Relaxed surfaces of NiCo3Zr4 (Im-3m)

Miller indices refer to the conventional cell with roughly a = 6.4 Å. A slab's termination, or an adsorbate's site, needn't be the most stable one. Unless it was free, the lattice is the bulk crystal's, which may come from another functional.

A (110) slab (6 Co, 2 Ni and 8 Zr atoms, net moment 2.8 μB), relaxed in r2SCAN with the first 8 atoms held:
16
Lattice="5.5526 0 0 -1.8509 5.235 0 0 0 21.8005" pbc="T T F"
Co 0 0 9.767
Zr 2.776 0 9.767
Zr -0.925 2.618 9.767
Ni 1.851 2.618 9.767
Zr 0.925 1.309 12.034
Co 3.702 1.309 12.034
Co 0 3.926 12.034
Zr 2.776 3.926 12.034
Zr 0.922 1.304 7.475
Zr 2.78 3.931 7.475
Co 3.72 1.296 7.759
Co -0.018 3.939 7.759
Ni 0 0 14.015
Co 1.851 2.618 14.056
Zr 2.776 0 14.313
Zr -0.925 2.618 14.313

A (110) slab (6 Co, 2 Ni and 8 Zr atoms, net moment 2.7 μB), relaxed in r2SCAN with the first 8 atoms held:
16
Lattice="5.5526 0 0 -1.8509 5.235 0 0 0 21.8005" pbc="T T F"
Zr 0.922 1.304 6.225
Zr 2.78 3.931 6.225
Co 3.72 1.296 6.509
Co -0.018 3.939 6.509
Co 0 0 8.517
Zr 2.776 0 8.517
Zr -0.925 2.618 8.517
Ni 1.851 2.618 8.517
Zr 0.935 1.323 10.801
Zr 2.766 3.912 10.801
Co 3.71 1.303 10.919
Co -0.009 3.932 10.919
Ni 0 0 12.782
Co 1.851 2.618 12.838
Zr 2.776 0 13.12
Zr -0.925 2.618 13.12

A (110) slab (6 Co, 2 Ni and 8 Zr atoms, net moment 3 μB), relaxed in r2SCAN with the first 8 atoms held:
16
Lattice="5.5526 0 0 -1.8509 5.235 0 0 0 21.8005" pbc="T T F"
Zr 2.776 0 6.237
Zr -0.925 2.618 6.237
Ni 0 0 6.535
Co 1.851 2.618 6.495
Zr 0.925 1.309 8.517
Co 3.702 1.309 8.517
Co 0 3.926 8.517
Zr 2.776 3.926 8.517
Zr 2.776 0 10.816
Zr -0.925 2.618 10.816
Co 0 0 10.87
Ni 1.851 2.618 10.986
Co 3.718 1.297 12.828
Co -0.017 3.938 12.828
Zr 0.92 1.301 13.144
Zr 2.782 3.934 13.144

A (110) slab with H added as an adsorbate (12 Co, 1 H, 4 Ni and 16 Zr atoms, net moment 6.4 μB), relaxed in r2SCAN with the first 16 atoms held:
33
Lattice="3.7017 5.235 0 -7.4034 5.235 0 0 0 21.8005" pbc="T T F"
Zr -0.925 2.618 6.237
Zr -4.627 5.235 6.237
Zr 0.925 5.235 6.237
Zr -2.776 7.853 6.237
Ni 0 0 6.535
Co -3.702 2.618 6.495
Co 1.851 2.618 6.495
Ni -1.851 5.235 6.535
Co -1.851 1.309 8.517
Zr 0.925 1.309 8.517
Co -5.553 3.926 8.517
Zr -2.776 3.926 8.517
Co 0 3.926 8.517
Zr 2.776 3.926 8.517
Co -3.702 6.544 8.517
Zr -0.925 6.544 8.517
Zr -0.919 2.615 10.817
Zr -4.63 5.229 10.818
Zr 0.93 5.231 10.816
Zr -2.77 7.858 10.819
Co 0 0.001 10.868
Co -1.861 5.242 10.892
Ni -3.683 2.607 10.951
Ni -5.512 7.829 11.048
Co -1.836 1.298 12.816
Co -5.577 3.945 12.827
Co -0.011 3.935 12.822
Co -3.706 6.547 12.899
Zr -2.76 3.932 13.145
Zr -0.922 6.528 13.144
Zr 0.911 1.31 13.157
Zr 2.773 3.943 13.159
H -2.72 5.851 14.119

A (110) slab with H added as an adsorbate (12 Co, 1 H, 4 Ni and 16 Zr atoms, net moment 7 μB), relaxed in r2SCAN with the first 16 atoms held:
33
Lattice="3.7017 5.235 0 -7.4034 5.235 0 0 0 21.8005" pbc="T T F"
Zr 0.922 1.304 6.225
Zr -2.773 3.931 6.225
Zr 2.78 3.931 6.225
Zr -0.929 6.539 6.225
Co -1.833 1.296 6.509
Co -5.571 3.939 6.509
Co -0.018 3.939 6.509
Co -3.683 6.531 6.509
Co 0 0 8.517
Ni -3.702 2.618 8.517
Zr -0.925 2.618 8.517
Ni 1.851 2.618 8.517
Zr -4.627 5.235 8.517
Co -1.851 5.235 8.517
Zr 0.925 5.235 8.517
Zr -2.776 7.853 8.517
Zr 0.927 1.316 10.827
Zr -2.788 3.912 10.794
Zr 2.771 3.922 10.827
Zr -0.917 6.56 10.794
Co -5.564 3.935 10.91
Co 0.001 3.927 10.928
Co -3.703 6.546 10.931
Co 1.861 6.536 10.924
Ni -0.003 0.002 12.794
Co -3.701 2.616 12.834
Ni -1.839 5.227 12.76
Co 1.845 2.623 12.929
Zr -0.95 2.632 13.13
Zr -4.614 5.226 13.126
Zr 0.903 5.252 13.128
Zr -2.76 7.847 13.13
H -4.522 7.127 14.122

A (110) slab with S added as an adsorbate (12 Co, 4 Ni, 1 S and 16 Zr atoms, net moment 7.7 μB), relaxed in r2SCAN with the first 16 atoms held:
33
Lattice="3.7017 5.235 0 -7.4034 5.235 0 0 0 21.8005" pbc="T T F"
Zr -0.925 2.618 6.237
Zr -4.627 5.235 6.237
Zr 0.925 5.235 6.237
Zr -2.776 7.853 6.237
Ni 0 0 6.535
Co -3.702 2.618 6.495
Co 1.851 2.618 6.495
Ni -1.851 5.235 6.535
Co -1.851 1.309 8.517
Zr 0.925 1.309 8.517
Co -5.553 3.926 8.517
Zr -2.776 3.926 8.517
Co 0 3.926 8.517
Zr 2.776 3.926 8.517
Co -3.702 6.544 8.517
Zr -0.925 6.544 8.517
Zr -0.921 2.617 10.836
Zr -4.631 5.239 10.818
Zr 0.928 5.231 10.836
Ni -5.545 7.847 10.844
Zr -2.781 7.855 10.818
Co -0.003 0.002 10.894
Ni -3.67 2.595 10.95
Co -1.856 5.238 10.883
Co -5.555 3.928 12.778
Co -0.036 3.951 12.781
Co -3.686 6.533 12.811
Co -2.053 1.452 12.862
Zr -2.802 3.956 13.155
Zr -6.454 6.52 13.197
Zr -0.962 6.558 13.155
Zr -4.596 9.147 13.197
S -0.991 0.701 14.7

A (110) slab with S added as an adsorbate (12 Co, 4 Ni, 1 S and 16 Zr atoms, net moment 7.2 μB), relaxed in r2SCAN with the first 16 atoms held:
33
Lattice="3.7017 5.235 0 -7.4034 5.235 0 0 0 21.8005" pbc="T T F"
Zr 0.922 1.304 6.225
Zr -2.773 3.931 6.225
Zr 2.78 3.931 6.225
Zr -0.929 6.539 6.225
Co -1.833 1.296 6.509
Co -5.571 3.939 6.509
Co -0.018 3.939 6.509
Co -3.683 6.531 6.509
Co 0 0 8.517
Ni -3.702 2.618 8.517
Zr -0.925 2.618 8.517
Ni 1.851 2.618 8.517
Zr -4.627 5.235 8.517
Co -1.851 5.235 8.517
Zr 0.925 5.235 8.517
Zr -2.776 7.853 8.517
Zr -0.922 6.549 10.736
Zr -2.791 3.905 10.759
Zr 2.766 3.911 10.773
Co -1.832 1.309 10.921
Zr 0.92 1.301 10.929
Co -5.559 3.944 10.921
Co -0.018 3.907 10.924
Co -3.713 6.521 10.924
Ni -1.85 5.236 12.76
Co -0.013 7.834 12.776
Co 1.988 2.812 12.924
Ni 3.488 4.933 12.968
Zr 0.824 5.301 13.082
Zr -2.68 7.779 13.082
Zr -1.078 2.702 13.166
Zr -4.497 5.119 13.166
S 0.89 1.258 14.017

A (110) slab with S added as an adsorbate (12 Co, 4 Ni, 1 S and 16 Zr atoms, net moment 6.7 μB), relaxed in r2SCAN with the first 16 atoms held:
33
Lattice="3.7017 5.235 0 -7.4034 5.235 0 0 0 21.8005" pbc="T T F"
Zr 0.922 1.304 6.225
Zr -2.773 3.931 6.225
Zr 2.78 3.931 6.225
Zr -0.929 6.539 6.225
Co -1.833 1.296 6.509
Co -5.571 3.939 6.509
Co -0.018 3.939 6.509
Co -3.683 6.531 6.509
Co 0 0 8.517
Ni -3.702 2.618 8.517
Zr -0.925 2.618 8.517
Ni 1.851 2.618 8.517
Zr -4.627 5.235 8.517
Co -1.851 5.235 8.517
Zr 0.925 5.235 8.517
Zr -2.776 7.853 8.517
Zr 0.936 1.325 10.79
Zr -2.779 3.911 10.828
Zr 2.764 3.911 10.79
Zr -0.912 6.551 10.828
Co -1.829 1.293 10.93
Co -5.553 3.927 10.917
Co -0.01 3.933 10.876
Co -3.682 6.53 10.925
Ni -7.376 5.215 12.747
Ni -1.835 5.224 12.741
Co -5.546 7.848 12.827
Co -3.92 2.772 12.876
Zr -4.654 5.251 13.125
Zr -2.8 7.872 13.125
Zr -0.903 2.606 13.165
Zr 0.944 5.217 13.165
S -2.825 1.998 14.687
